Relaxed surfaces of Hg4BeSe5 (I-4)

Miller indices refer to the conventional cell with roughly a = 9.5 Å, c = 6.0 Å. A slab's termination, or an adsorbate's site, needn't be the most stable one. Unless it was free, the lattice is the bulk crystal's, which may come from another functional.

A (210) slab (5 Be, 20 Hg and 25 Se atoms), relaxed in r2SCAN+rVV10:
50
Lattice="5.8856 0 0 0 20.6752 0 0 0 22.8797" pbc="T T F"
Se 4.411 0.007 6.862
Se 4.146 8.51 6.946
Se 4.556 16.484 6.873
Se 4.348 11.966 7.071
Se 4.747 4.161 7.336
Hg 3.386 14.301 7.582
Hg 3.226 18.529 7.729
Hg 3.207 2.106 7.791
Hg 3.252 6.214 7.763
Be 3.229 10.276 7.789
Hg 5.776 8.285 8.971
Se 1.645 10.265 9.227
Se 1.344 14.467 9.232
Hg 5.647 20.665 9.179
Be 5.79 4.12 9.28
Se 1.174 5.977 9.347
Hg 5.736 12.265 9.302
Hg 5.618 16.615 9.302
Se 1.163 2.271 9.361
Se 1.484 18.646 9.62
Se 4.549 4.092 11.189
Hg 2.934 6.246 11.298
Se 4.578 8.27 11.44
Hg 2.797 14.437 11.408
Be 2.79 18.608 11.44
Se 4.106 20.434 11.403
Hg 2.797 2.103 11.471
Se 4.106 16.782 11.477
Hg 2.934 10.295 11.581
Se 4.549 12.448 11.691
Se 1.484 18.57 13.26
Se 1.174 10.563 13.532
Se 1.163 14.269 13.519
Se 1.344 2.073 13.648
Hg 5.736 4.276 13.577
Be 5.79 12.42 13.6
Hg 5.618 20.6 13.578
Se 1.645 6.275 13.653
Hg 5.647 16.551 13.701
Hg 5.776 8.255 13.909
Be 3.229 6.264 15.091
Hg 3.252 10.327 15.117
Hg 3.207 14.434 15.089
Hg 3.226 18.686 15.15
Hg 3.386 2.239 15.298
Se 4.747 12.379 15.543
Se 4.348 4.575 15.808
Se 4.146 8.03 15.934
Se 4.556 0.056 16.006
Se 4.411 16.533 16.017

A (210) slab (8 Be, 32 Hg and 40 Se atoms), relaxed in r2SCAN+rVV10 with the first 28 atoms held:
80
Lattice="5.8856 0 0 0 20.6752 0 0 0 29.0822" pbc="T T F"
Hg 2.95 10.447 11.47
Hg 2.936 14.443 11.549
Se 4.189 20.44 11.488
Se 4.64 12.453 11.675
Se 1.697 18.559 13.273
Hg 5.879 16.57 13.398
Se 1.471 2.068 13.507
Hg 0.007 4.244 13.537
Se 1.246 10.572 13.459
Be 0 12.405 13.507
Hg 0.007 20.566 13.477
Hg 5.879 8.24 13.617
Se 1.246 14.238 13.556
Se 1.697 6.251 13.742
Se 4.64 12.357 15.34
Se 4.189 4.37 15.527
Hg 2.936 10.368 15.466
Hg 2.95 14.363 15.545
Be 2.943 6.203 15.575
Se 4.189 8.035 15.623
Se 4.414 16.54 15.575
Hg 2.95 18.717 15.605
Hg 2.936 2.038 15.684
Se 4.64 0.048 15.81
Se 1.697 6.154 17.408
Hg 5.879 4.165 17.533
Hg 0.007 8.161 17.612
Se 1.246 18.842 17.594
Se 4.57 16.483 6.802
Se 4.549 0.018 6.88
Se 4.21 8.519 6.896
Se 4.374 12.011 7.028
Se 4.835 4.217 7.289
Hg 3.384 14.336 7.616
Hg 3.327 2.139 7.733
Be 3.296 10.287 7.736
Hg 3.31 18.561 7.714
Hg 3.304 6.24 7.778
Hg 5.843 8.262 8.919
Se 1.676 10.286 9.139
Hg 5.794 16.653 9.127
Be 0.017 4.158 9.216
Hg 5.794 12.318 9.211
Hg 5.661 0.019 9.268
Se 1.254 2.285 9.286
Se 1.435 14.472 9.341
Se 1.273 6.003 9.396
Se 1.58 18.691 9.619
Se 4.678 4.124 11.137
Hg 2.953 2.155 11.34
Se 4.533 8.33 11.322
Se 4.218 16.773 11.325
Hg 3.017 6.198 11.433
Be 2.926 18.59 11.421
Hg 0.074 12.409 17.649
Be 5.869 0.017 17.662
Hg 0.01 16.452 17.742
Se 1.275 1.835 17.758
Se 1.59 10.278 17.76
Se 1.735 14.484 17.945
Se 4.523 20.591 19.463
Se 4.377 4.135 19.741
Se 4.216 12.605 19.686
Se 4.197 16.323 19.796
Hg 2.718 18.589 19.814
Hg 2.851 6.289 19.871
Se 4.619 8.321 19.943
Be 2.959 14.45 19.866
Hg 2.851 1.955 19.955
Hg 2.9 10.346 20.163
Be 0.353 8.32 21.346
Hg 0.361 12.368 21.304
Hg 0.384 16.468 21.35
Hg 0.367 0.046 21.368
Hg 0.441 4.272 21.466
Se 1.892 14.391 21.793
Se 1.431 6.596 22.054
Se 1.267 10.089 22.186
Se 1.606 18.59 22.203
Se 1.628 2.124 22.28
